Relaxed structures from a DFT study of Mg on Si's site next to S on O's site in SiO2 (P3221)

They can include metastable forms, forms that only their symmetry keeps from distorting, and reference structures, such as a clean host or a free molecule. Many lattices were held, and may come from another functional. Learned potentials proposed many of the starting structures, and made any amorphous part.

A supercell with the defect (1 Mg, 95 O, 1 S and 47 Si atoms, charge +2), relaxed in r2SCAN:
144
Lattice="-12.2981 4.2602 0 -2.4596 -12.7805 0 7.3788 4.2602 10.8321" pbc="T T T"
Si -1.122 -2.028 0.011
Si -10.929 -1.916 0.021
Si -8.53 2.218 0.039
O -4.541 -10.393 0.488
O -2.233 -6.012 0.61
O -9.461 -1.777 0.621
O -4.601 -1.728 0.605
O -7.055 2.47 0.636
O -11.968 2.496 0.69
S -13.67 -7.397 0.751
O -9.966 -6.59 0.84
O -7.31 -6.169 0.867
O -12.59 -6.233 1.046
O -4.719 -6.743 1.075
O -2.149 -2.523 1.149
O -12.034 -2.334 1.104
O -7.029 -2.568 1.158
O -9.517 1.675 1.199
O -4.565 1.783 1.22
Si -3.508 -10.82 1.621
Si -1.197 -6.391 1.785
Si -8.479 -2.307 1.807
Si -3.605 -2.22 1.779
Si -6.051 2.001 1.822
Si -11.146 -6.572 1.907
Si -6.106 -6.562 1.87
Si -10.964 1.965 1.857
O -9.087 -3.676 2.412
O -1.481 0.616 2.402
O -1.53 -7.788 2.487
O -4.167 -3.557 2.472
O 0.755 -3.637 2.517
O -6.576 0.628 2.481
O -11.354 -7.997 2.596
O -6.454 -7.975 2.57
O -3.211 -9.688 2.691
O -11.012 -5.368 2.944
O -1.196 -5.264 2.931
O -3.473 -1.044 2.887
O -5.996 -5.389 2.973
O -8.422 -1.187 2.962
O 1.449 -1.183 3.024
O -6.021 3.157 2.95
Si -2.488 -8.51 3.546
Si -7.533 -8.52 3.644
Si -5.054 -4.254 3.623
Si -10.047 -4.233 3.592
Si -7.526 -0.017 3.617
Si -2.519 0.06 3.557
Si -0.227 -4.211 3.67
Si -9.912 4.183 3.721
O -3.552 -7.484 4.205
O -8.45 -7.296 4.163
O -10.993 -3.071 4.174
O 1.435 1.118 4.246
O -3.426 1.262 4.151
O -8.506 1.095 4.26
O -5.985 -3.16 4.363
O -1.149 -3.075 4.351
O -1.616 -9.158 4.732
O -4.055 -4.92 4.705
O -9.153 -4.856 4.781
O 0.674 -4.882 4.826
O -6.595 -0.623 4.793
O -1.687 -0.564 4.797
O -9.018 3.586 4.913
O -4.287 3.626 4.902
Si -3.586 -6.322 5.348
Si 1.266 -6.268 5.395
Si -8.54 -6.226 5.376
Si -3.611 2.259 5.414
Si 1.355 2.254 5.405
Si -6.099 -1.995 5.469
Si -1.188 -1.935 5.492
Si -8.555 2.148 5.484
O -2.123 -6.128 5.999
O -7.08 -5.931 6.006
O -9.538 -1.8 5.964
O -2.159 2.589 6.04
O -4.65 -1.705 6.145
O 0.271 -1.701 6.127
O -7.09 2.274 6.145
O 2.808 2.485 6.051
O -4.615 -6.719 6.533
O -7.031 5.96 6.542
O 0.335 -6.818 6.599
O 2.704 -2.588 6.614
O -4.565 1.614 6.573
O 0.311 1.787 6.55
O -7.086 -2.435 6.67
O -2.195 -2.378 6.714
Si -1.143 -6.588 7.202
Si -6.078 -6.468 7.152
Si -8.592 -2.193 7.211
Si 3.814 1.95 7.2
Si -1.138 2.078 7.176
Si 1.273 -2.259 7.274
Si -3.672 -2.197 7.309
Si -6.005 1.908 7.259
O 3.255 0.577 7.833
O -1.729 0.686 7.782
O -4.144 4.927 7.772
O -1.667 -7.961 7.867
O 3.229 -7.813 7.928
O 0.701 -3.632 7.883
O -4.286 -3.452 8.109
O -6.407 0.565 8.13
O 3.678 -5.221 8.26
O -1.125 -5.45 8.355
O -6.034 -5.376 8.367
O 1.369 -1.139 8.439
O -5.909 3.089 8.355
O -1.097 3.113 8.41
O 3.92 3.051 8.375
O -3.633 -1.029 8.51
Si 2.323 -8.551 9.04
Si -0.19 -4.322 9.028
Si -2.472 0.046 9.018
Si 2.285 0.059 9.018
Si -5.004 4.277 8.961
Si -0.163 4.27 9.048
Si 4.571 -4.195 9.112
Si -5.159 -4.303 9.157
O 3.695 -2.899 9.511
Mg -5.173 -0.241 9.629
O 1.347 1.251 9.576
O -1.107 5.446 9.632
O 1.294 -7.5 9.706
O -1.15 -3.222 9.723
O -5.934 5.364 9.693
O -3.561 1.015 9.819
O -6.23 -3.245 9.985
O -3.963 3.651 10.039
O -1.472 -0.626 10.054
O 0.788 -4.947 10.156
O 5.771 3.631 10.187
O -4.215 -4.897 10.306
O -6.895 -0.539 10.323
O 3.177 -0.464 10.265
O 0.715 3.687 10.272
Si 1.296 -6.327 10.807
Si -1.245 -2.048 10.813
Si 3.675 -1.902 10.794
Si 1.309 2.288 10.821
